Relaxed point defects in Cu2GeO3 (Cc)

Each is one defect in a periodic cell, named by the atoms that it adds and removes. Nearby atoms may have rearranged, and its site needn't be the most stable one. Unless it was free, the lattice is the bulk crystal's, which may come from another functional.

Ni in place of one Cu atom (Cu23Ge12NiO36, charge +1, atomic moments summing to 2 μB), loosely relaxed in r2SCAN:
72
Lattice="-6.5816 -5.3235 -5.1159 -6.5816 5.3235 -5.1159 3.294 0 -10.2107" pbc="T T T"
Ge -8.112 0.91 -18.012
O -7.998 0.445 -16.263
O -5.133 -0.851 -15.881
O -5.273 2.913 -15.562
Ge -8.925 -0.878 -15.434
Ge -3.434 -0.832 -15.401
Ni -3.807 -3.834 -15.229
Cu -6.543 1.326 -15.22
Cu -5.795 -2.148 -14.69
Cu -3.039 3.218 -14.639
O -8.744 -0.417 -13.685
O -3.302 -0.408 -13.651
O -3.219 -4.421 -13.449
O -5.963 0.82 -13.341
O -6.102 -2.945 -13.037
O -0.613 -2.919 -13.02
O -3.356 2.392 -12.99
Ge -9.705 0.887 -12.867
Ge -4.274 0.897 -12.837
Cu -7.324 -1.353 -12.651
Cu -1.87 -1.341 -12.645
Cu -4.65 3.911 -12.637
Cu -3.895 -3.196 -12.17
Cu -6.632 2.093 -12.113
Cu -1.128 2.099 -12.087
O -9.58 0.413 -11.121
O -4.128 0.42 -11.094
O 1.391 0.403 -11.066
O -6.767 -0.91 -10.765
O -1.285 -0.837 -10.777
O -4.04 4.496 -10.789
O -4.146 -2.408 -10.485
O -6.917 2.931 -10.46
O -1.42 2.948 -10.444
Ge -10.547 -0.899 -10.319
Ge -5.067 -0.916 -10.299
Ge 0.401 -0.915 -10.278
Cu -5.388 -3.991 -10.114
Cu -8.172 1.36 -10.09
Cu -2.695 1.361 -10.09
Cu -4.701 3.233 -9.556
Cu -7.433 -2.123 -9.484
Cu -1.951 -2.1 -9.547
O -10.434 -0.413 -8.574
O -4.929 -0.457 -8.547
O 0.545 -0.436 -8.532
O -4.82 -4.438 -8.227
O -7.585 0.828 -8.231
O -2.12 0.848 -8.225
O -2.225 -2.928 -7.89
O -4.974 2.374 -7.917
O -7.742 -2.941 -7.819
Ge -5.885 0.878 -7.766
Ge -0.431 0.871 -7.734
Cu -9.014 -1.333 -7.551
Cu -3.48 -1.351 -7.534
Cu -6.263 3.928 -7.532
Cu -5.469 -3.178 -7
Cu -8.265 2.083 -7
Cu -2.78 2.096 -6.981
O -5.74 0.436 -6.007
O -0.263 0.426 -5.986
O -2.925 -0.812 -5.665
O -5.663 4.453 -5.681
O -5.846 -2.365 -5.343
O -3.047 2.926 -5.326
Ge -1.23 -0.885 -5.18
Cu -4.309 1.343 -4.973
Cu -3.595 -2.07 -4.441
O -1.079 -0.425 -3.428
O -3.752 0.829 -3.094
Ge -2.059 0.867 -2.62

Ni in place of one Cu atom (Cu23Ge12NiO36, charge +3, atomic moments summing to 4.1 μB), loosely relaxed in r2SCAN:
72
Lattice="-6.5816 -5.3235 -5.1159 -6.5816 5.3235 -5.1159 3.294 0 -10.2107" pbc="T T T"
Ge -8.055 0.928 -17.926
O -7.962 0.439 -16.193
O -5.106 -0.973 -15.911
O -5.307 2.944 -15.546
Ge -3.415 -0.961 -15.419
Ge -8.922 -0.896 -15.412
Ni -3.582 -4.174 -15.218
Cu -6.55 1.388 -15.16
Cu -5.793 -2.172 -14.66
Cu -3.14 3.3 -14.721
O -3.284 -0.47 -13.676
O -8.747 -0.423 -13.667
O -3.163 -4.395 -13.346
O -5.956 0.804 -13.335
O -3.369 2.379 -13.09
O -6.104 -2.932 -12.995
O -0.578 -2.889 -12.957
Ge -9.704 0.902 -12.882
Ge -4.246 0.86 -12.892
Cu -7.285 -1.314 -12.655
Cu -1.789 -1.286 -12.657
Cu -4.638 3.888 -12.612
Cu -3.877 -3.154 -12.132
Cu -6.618 2.08 -12.11
Cu -1.154 2.097 -12.117
O -4.089 0.431 -11.131
O 1.37 0.42 -11.114
O -9.597 0.475 -11.117
O -6.777 -0.835 -10.764
O -1.318 -0.786 -10.767
O -4.039 4.463 -10.775
O -4.182 -2.383 -10.46
O -1.442 2.92 -10.463
O -6.893 2.897 -10.447
Ge -5.066 -0.862 -10.316
Ge 0.377 -0.867 -10.286
Ge -10.617 -0.783 -10.311
Cu -5.327 -4.024 -10.137
Cu -8.111 1.304 -10.071
Cu -2.608 1.284 -10.087
Cu -1.98 -2.081 -9.563
Cu -7.447 -2.091 -9.544
Cu -4.717 3.226 -9.52
O -10.427 -0.385 -8.554
O -4.903 -0.409 -8.565
O 0.565 -0.415 -8.537
O -4.811 -4.464 -8.273
O -7.607 0.828 -8.195
O -2.115 0.861 -8.192
O -7.777 -2.951 -7.927
O -2.227 -2.909 -7.905
O -5.04 2.393 -7.867
Ge -5.902 0.857 -7.739
Ge -0.416 0.877 -7.717
Cu -8.993 -1.344 -7.573
Cu -3.429 -1.286 -7.542
Cu -6.254 3.922 -7.461
Cu -5.524 -3.184 -7.101
Cu -8.263 2.092 -6.964
Cu -2.829 2.139 -7.008
O -5.737 0.346 -6.001
O -0.247 0.405 -5.976
O -2.902 -0.889 -5.668
O -5.775 4.746 -5.608
O -5.835 -2.501 -5.372
O -3.257 2.983 -5.395
Ge -1.208 -0.914 -5.177
Cu -4.395 1.403 -4.971
Cu -3.577 -2.112 -4.42
O -1.087 -0.455 -3.423
O -3.791 0.819 -3.129
Ge -2.086 0.858 -2.673

Ni in place of one Cu atom (Cu23Ge12NiO36, charge -1), loosely relaxed in r2SCAN:
72
Lattice="-6.5816 -5.3235 -5.1159 -6.5816 5.3235 -5.1159 3.294 0 -10.2107" pbc="T T T"
Ge -8.386 1.073 -17.846
O -7.912 0.389 -16.164
O -5.137 -0.887 -15.843
O -5.299 2.991 -15.618
Ge -8.851 -0.913 -15.359
Ge -3.428 -0.901 -15.423
Cu -6.53 1.397 -15.206
Cu -3.431 -3.879 -14.924
Cu -3.106 3.226 -14.764
Cu -5.742 -2.116 -14.554
O -3.24 -0.423 -13.683
O -8.766 -0.481 -13.593
O -3.476 -4.985 -13.369
O -5.904 0.915 -13.339
O -3.303 2.396 -13.07
O -0.505 -2.978 -12.952
O -6.013 -2.995 -12.93
Ge -4.204 0.897 -12.881
Ge -9.706 0.879 -12.826
Cu -4.558 3.996 -12.722
Cu -1.951 -1.544 -12.608
Cu -7.358 -1.419 -12.58
Ni -3.869 -3.412 -12.358
Cu -6.562 2.139 -12.067
Cu -1.125 2.133 -12.072
O -4.085 0.421 -11.131
O -9.63 0.487 -11.061
O 1.369 0.512 -11.048
O -6.736 -0.848 -10.768
O -1.318 -0.802 -10.791
O -4.115 -2.431 -10.718
O -3.981 4.404 -10.738
Ge -5.02 -0.958 -10.381
O -6.904 2.947 -10.413
O -1.401 2.888 -10.381
Cu -4.757 -4.357 -10.325
Ge 0.386 -0.822 -10.323
Ge -10.652 -0.771 -10.216
Cu -2.67 1.288 -10.054
Cu -8.184 1.401 -10.028
Cu -1.977 -2.111 -9.577
Cu -7.507 -1.964 -9.471
Cu -4.684 3.143 -9.532
O -4.88 -0.502 -8.606
O 0.423 -0.49 -8.536
O -10.613 -0.284 -8.488
O -4.781 -4.488 -8.311
O -7.597 0.729 -8.202
O -2.116 0.945 -8.129
O -2.18 -2.968 -7.914
O -5.046 2.324 -7.902
O -7.743 -2.842 -7.848
Ge -5.885 0.785 -7.786
Ge -0.413 0.866 -7.681
Cu -3.464 -1.397 -7.542
Cu -9.141 -1.157 -7.498
Cu -6.327 3.852 -7.528
Cu -5.538 -3.179 -7.2
Cu -8.325 2.083 -7.06
Cu -2.776 2.179 -6.878
O -5.738 0.396 -6.02
O -0.221 0.411 -5.948
O -2.903 -0.899 -5.651
O -5.719 4.563 -5.733
O -5.815 -2.377 -5.529
O -3.16 3.045 -5.272
Ge -1.213 -0.857 -5.139
Cu -4.419 1.449 -4.964
Cu -3.521 -2.104 -4.345
O -1.095 -0.372 -3.393
O -3.721 0.933 -3.131
Ge -2.045 0.967 -2.589

Ni in place of one Cu atom (Cu23Ge12NiO36, atomic moments summing to 1.1 μB), loosely relaxed in r2SCAN:
72
Lattice="-6.5816 -5.3235 -5.1159 -6.5816 5.3235 -5.1159 3.294 0 -10.2107" pbc="T T T"
Ge -8.103 0.886 -18.067
O -7.995 0.461 -16.283
O -5.176 -0.79 -15.875
O -5.272 2.941 -15.564
Ge -8.927 -0.852 -15.463
Ge -3.49 -0.906 -15.376
Cu -6.563 1.35 -15.228
Cu -5.902 -2.016 -14.647
Cu -3.099 3.191 -14.647
O -8.755 -0.397 -13.711
O -3.304 -0.437 -13.635
O -5.95 0.869 -13.354
O -3.262 -4.563 -13.342
O -6.096 -2.938 -13.03
O -0.598 -2.928 -12.979
O -3.337 2.379 -12.979
Ge -9.697 0.908 -12.882
Ge -4.266 0.89 -12.84
Cu -7.392 -1.351 -12.635
Cu -1.882 -1.384 -12.639
Cu -4.641 3.952 -12.635
Cu -3.936 -3.225 -12.187
Cu -6.612 2.121 -12.111
Cu -1.123 2.1 -12.108
O -9.535 0.409 -11.143
O -4.125 0.433 -11.09
O 1.428 0.436 -11.088
O -6.765 -0.858 -10.788
O -1.262 -0.828 -10.786
O -4.059 4.481 -10.76
O -4.148 -2.394 -10.506
O -6.891 2.947 -10.452
O -1.448 2.961 -10.478
Ge -5.068 -0.907 -10.309
Ge 0.439 -0.852 -10.315
Ge -10.543 -0.842 -10.296
Cu -5.371 -4.009 -10.151
Cu -8.139 1.359 -10.097
Cu -2.7 1.384 -10.082
Cu -7.431 -2.109 -9.557
Cu -1.935 -2.078 -9.551
Cu -4.703 3.213 -9.521
O -10.381 -0.485 -8.525
O -4.945 -0.459 -8.55
O 0.524 -0.443 -8.546
O -4.807 -4.425 -8.252
O -7.606 0.82 -8.222
O -2.12 0.85 -8.216
O -7.694 -2.945 -7.911
O -2.217 -2.908 -7.896
O -5.013 2.353 -7.879
Ge -0.419 0.885 -7.756
Ge -5.914 0.845 -7.731
Cu -3.476 -1.317 -7.552
Cu -8.967 -1.407 -7.526
Cu -6.318 3.855 -7.534
Cu -5.525 -3.112 -7.115
Cu -8.271 2.088 -6.991
Cu -2.794 2.108 -6.994
O -5.773 0.369 -5.987
O -0.275 0.433 -6.002
O -2.919 -0.865 -5.664
O -5.698 4.487 -5.647
O -5.886 -2.401 -5.397
O -3.151 2.937 -5.367
Ge -1.224 -0.878 -5.182
Ni -6.133 -4.315 -5.051
Cu -4.382 1.355 -4.971
Cu -3.578 -2.098 -4.411
O -1.075 -0.418 -3.435
O -3.724 0.856 -3.126
Ge -2.039 0.887 -2.606

One O vacancy (Cu24Ge12O35), loosely relaxed in r2SCAN:
71
Lattice="-6.5816 -5.3235 -5.1159 -6.5816 5.3235 -5.1159 3.294 0 -10.2107" pbc="T T T"
Ge -8.448 0.904 -18.008
O -8.028 0.441 -16.23
O -5.142 -0.903 -15.849
O -5.305 2.955 -15.586
Ge -3.436 -0.98 -15.413
Ge -8.908 -0.897 -15.412
Cu -6.609 1.378 -15.245
Cu -3.427 -4.266 -14.802
Cu -5.828 -2.079 -14.567
Cu -3.162 3.389 -14.603
O -8.842 -0.461 -13.655
O -3.298 -0.442 -13.676
O -5.94 0.903 -13.369
O -3.267 2.378 -13.053
O -0.77 -2.988 -12.935
O -6.136 -2.928 -12.949
Ge -9.759 0.912 -12.872
Ge -4.24 0.933 -12.897
Cu -4.056 5.029 -12.859
Cu -4.027 -3.167 -12.657
Cu -1.955 -1.447 -12.617
Cu -7.438 -1.226 -12.525
Cu -1.164 2.099 -12.088
Cu -6.669 2.02 -12.037
O -4.111 0.406 -11.151
O -9.636 0.449 -11.118
O 1.434 0.473 -11.009
O -4.021 4.45 -10.865
O -4.072 -2.434 -10.739
O -6.722 -0.928 -10.742
O -1.282 -0.795 -10.748
Cu -4.74 -4.302 -10.478
Ge -4.999 -0.978 -10.372
O -6.9 2.921 -10.408
O -1.444 2.915 -10.413
Ge -10.626 -0.82 -10.272
Ge 0.418 -0.841 -10.276
Cu -2.72 1.343 -10.091
Cu -8.232 1.34 -10.01
Cu -4.769 3.153 -9.648
Cu -1.952 -2.068 -9.523
Cu -7.484 -2.026 -9.441
O -4.88 -0.512 -8.607
O -10.523 -0.355 -8.538
O 0.572 -0.416 -8.503
O -4.821 -4.393 -8.387
O -7.59 0.776 -8.195
O -2.117 0.878 -8.188
O -5.026 2.317 -7.954
O -2.195 -2.955 -7.897
O -7.757 -2.872 -7.819
Ge -5.875 0.777 -7.782
Ge -0.433 0.865 -7.684
Cu -3.479 -1.363 -7.472
Cu -9.12 -1.236 -7.499
Cu -6.272 3.823 -7.502
Cu -5.557 -3.211 -7.112
Cu -8.293 2.053 -6.992
Cu -2.83 2.112 -6.964
O -5.721 0.293 -6.033
O -0.241 0.413 -5.948
O -5.753 4.645 -5.656
O -2.898 -0.945 -5.582
O -5.919 -2.536 -5.394
O -3.245 2.954 -5.355
Ge -1.194 -0.88 -5.119
Cu -4.332 1.26 -4.965
Cu -3.563 -2.139 -4.294
O -1.064 -0.403 -3.37
O -3.703 0.865 -3.091
Ge -2.024 0.919 -2.557

One O vacancy (Cu24Ge12O35, charge -2), loosely relaxed in r2SCAN:
71
Lattice="-6.5816 -5.3235 -5.1159 -6.5816 5.3235 -5.1159 3.294 0 -10.2107" pbc="T T T"
O -6.964 2.36 -18.045
Ge -7.992 0.959 -17.914
O -7.94 0.458 -16.165
O -4.637 -1.155 -15.793
O -5.321 2.99 -15.54
Cu -3.558 -4.137 -15.377
Ge -8.899 -0.908 -15.419
Cu -6.577 1.438 -15.029
Cu -5.484 -2.205 -14.561
Cu -3.108 3.249 -14.556
O -8.717 -0.516 -13.657
O -11.443 0.401 -13.504
O -3.072 -4.317 -13.372
O -5.897 0.86 -13.259
O -6.154 -2.9 -12.971
Cu -2.206 -0.803 -12.933
Ge -9.799 0.73 -12.911
O -3.526 2.445 -12.939
Cu -6.711 -0.914 -12.833
Ge -4.086 0.705 -12.782
Cu -4.782 3.94 -12.66
Cu -3.844 -2.949 -12.309
Cu -1.355 2.018 -12.154
Cu -6.641 2.123 -12.095
O -9.638 0.403 -11.131
O 1.29 0.425 -11.091
O -1.398 -0.901 -10.944
O -4.412 0.762 -10.865
O -3.995 4.501 -10.835
O -6.877 -0.799 -10.708
O -4.257 -2.222 -10.601
O -1.405 2.924 -10.498
O -6.908 2.943 -10.439
Ge 0.266 -0.882 -10.338
Ge -10.572 -0.867 -10.23
Ge -5.164 -0.741 -10.238
Cu -7.987 1.146 -10.163
Cu -5.318 -3.817 -10.033
Cu -2.809 1.514 -10.047
Cu -2.065 -2.156 -9.68
Cu -4.728 3.246 -9.58
Cu -7.48 -2.124 -9.534
O 0.409 -0.387 -8.582
O -5.014 -0.485 -8.451
O -10.353 -0.421 -8.486
O -7.585 0.827 -8.175
O -2.172 0.905 -8.214
O -2.386 -3.051 -8.048
O -7.83 -2.986 -7.939
O -5.029 2.374 -7.902
Ge -0.492 0.936 -7.712
Ge -5.905 0.86 -7.598
Cu -5.667 -3.41 -7.464
Cu -3.666 -1.606 -7.538
Cu -6.27 3.942 -7.527
Cu -8.803 -0.961 -7.278
Cu -8.271 2.106 -6.951
Cu -2.908 2.067 -6.938
O -0.276 0.446 -5.973
O -5.673 0.348 -5.907
O -5.519 -2.687 -5.753
O -2.919 -0.923 -5.727
O -5.695 4.492 -5.59
O -3.1 2.946 -5.287
Ge -1.25 -0.887 -5.199
Cu -4.443 1.479 -4.952
Ge -6.215 -1.224 -4.921
Cu -3.631 -2.067 -4.366
O -1.158 -0.461 -3.43
O -3.836 0.756 -3.115
Ge -2.142 0.85 -2.633

One O vacancy (Cu24Ge12O35, charge -1, atomic moments summing to 1 μB), loosely relaxed in r2SCAN:
71
Lattice="-6.5816 -5.3235 -5.1159 -6.5816 5.3235 -5.1159 3.294 0 -10.2107" pbc="T T T"
Ge -8.017 0.966 -17.915
O -7.935 0.445 -16.175
O -4.646 -1.147 -15.796
O -5.339 2.986 -15.527
Cu -3.572 -4.152 -15.392
Ge -8.881 -0.925 -15.421
Cu -6.559 1.425 -15.069
Cu -5.489 -2.232 -14.585
Cu -3.104 3.252 -14.586
O -8.69 -0.511 -13.666
O -3.097 -4.312 -13.374
O -5.848 0.817 -13.292
O -6.165 -2.907 -12.982
O -3.507 2.422 -12.979
O -0.461 -2.905 -12.909
Cu -2.174 -0.864 -12.911
Ge -9.759 0.732 -12.913
Cu -6.634 -0.924 -12.819
Ge -4.052 0.703 -12.789
Cu -4.763 3.924 -12.634
Cu -3.874 -2.982 -12.287
Cu -1.334 2.008 -12.153
Cu -6.559 2.073 -12.092
O -9.628 0.427 -11.13
O 1.295 0.405 -11.11
O -1.411 -0.876 -10.932
O -4.361 0.708 -10.893
O -3.987 4.453 -10.816
O -6.881 -0.765 -10.706
O -4.284 -2.249 -10.592
O -6.921 2.914 -10.465
O -1.39 2.906 -10.502
Ge 0.262 -0.875 -10.329
Ge -10.581 -0.831 -10.243
Ge -5.166 -0.755 -10.234
Cu -7.961 1.134 -10.159
Cu -5.361 -3.828 -9.997
Cu -2.786 1.483 -10.038
Cu -2.077 -2.123 -9.659
Cu -4.733 3.227 -9.558
Cu -7.522 -2.092 -9.545
O 0.425 -0.394 -8.575
O -10.347 -0.373 -8.502
O -5.019 -0.476 -8.45
O -4.849 -4.841 -8.325
O -7.595 0.828 -8.154
O -2.177 0.893 -8.193
O -7.888 -2.967 -7.952
O -2.39 -3.031 -8.042
O -5.049 2.38 -7.886
Ge -0.488 0.924 -7.711
Ge -5.908 0.859 -7.587
Cu -5.773 -3.325 -7.477
Cu -3.664 -1.588 -7.54
Cu -6.259 3.974 -7.526
Cu -8.745 -0.919 -7.325
Cu -8.287 2.109 -6.94
Cu -2.896 2.076 -6.93
O -0.272 0.429 -5.973
O -5.672 0.353 -5.888
O -5.52 -2.692 -5.713
O -2.924 -0.956 -5.714
O -5.708 4.528 -5.594
O -3.114 2.977 -5.295
Ge -1.245 -0.905 -5.209
Ge -6.236 -1.209 -4.95
Cu -4.43 1.512 -4.958
Cu -3.664 -2.066 -4.359
O -1.153 -0.466 -3.442
O -3.852 0.732 -3.124
Ge -2.153 0.836 -2.651

One O vacancy (Cu24Ge12O35), relaxed in HSE06:
71
Lattice="-6.5816 -5.3235 -5.1159 -6.5816 5.3235 -5.1159 3.294 0 -10.2107" pbc="T T T"
Ge -8.442 0.909 -18.002
O -8.052 0.462 -16.236
O -5.132 -0.872 -15.847
O -5.309 2.974 -15.615
Ge -3.443 -0.957 -15.414
Ge -8.912 -0.875 -15.419
Cu -6.571 1.337 -15.22
Cu -3.412 -4.281 -14.831
Cu -5.852 -2.081 -14.607
Cu -3.188 3.334 -14.642
O -8.858 -0.465 -13.664
O -3.321 -0.443 -13.681
O -5.92 0.897 -13.343
O -3.304 2.376 -13.055
O -6.102 -2.973 -12.989
O -0.796 -2.992 -12.96
Ge -9.762 0.891 -12.864
Ge -4.234 0.922 -12.891
Cu -4.051 4.973 -12.84
Cu -4.037 -3.18 -12.644
Cu -1.897 -1.358 -12.595
Cu -7.404 -1.22 -12.564
Cu -6.666 2.068 -12.064
Cu -1.188 2.086 -12.102
O -4.118 0.417 -11.153
O -9.659 0.452 -11.115
O 1.419 0.478 -11.024
O -6.697 -0.932 -10.759
O -4.012 4.48 -10.846
O -4.076 -2.405 -10.738
O -1.255 -0.78 -10.713
Cu -4.738 -4.261 -10.407
Ge -4.992 -0.962 -10.378
O -6.925 2.947 -10.422
O -1.471 2.944 -10.44
Ge -10.633 -0.812 -10.267
Ge 0.435 -0.834 -10.275
Cu -2.66 1.273 -10.062
Cu -8.195 1.313 -10.034
Cu -4.8 3.156 -9.674
Cu -7.46 -2.061 -9.479
Cu -1.961 -2.06 -9.516
O -4.898 -0.515 -8.62
O -10.562 -0.354 -8.541
O 0.58 -0.432 -8.509
O -4.827 -4.428 -8.309
O -7.573 0.766 -8.198
O -2.083 0.865 -8.152
O -5.034 2.294 -7.978
O -2.246 -2.97 -7.906
O -7.787 -2.891 -7.854
Ge -5.873 0.771 -7.794
Ge -0.405 0.845 -7.686
Cu -3.448 -1.295 -7.451
Cu -9.102 -1.209 -7.508
Cu -6.198 3.867 -7.489
Cu -5.603 -3.234 -7.069
Cu -8.309 2.047 -7.014
Cu -2.844 2.098 -6.947
O -5.743 0.295 -6.052
O -0.256 0.425 -5.954
O -2.885 -0.909 -5.559
O -5.752 4.646 -5.623
O -5.943 -2.507 -5.357
O -3.278 2.971 -5.355
Ge -1.191 -0.858 -5.12
Cu -4.312 1.205 -4.934
Cu -3.603 -2.121 -4.317
O -1.064 -0.408 -3.377
O -3.69 0.823 -3.057
Ge -2.016 0.902 -2.567
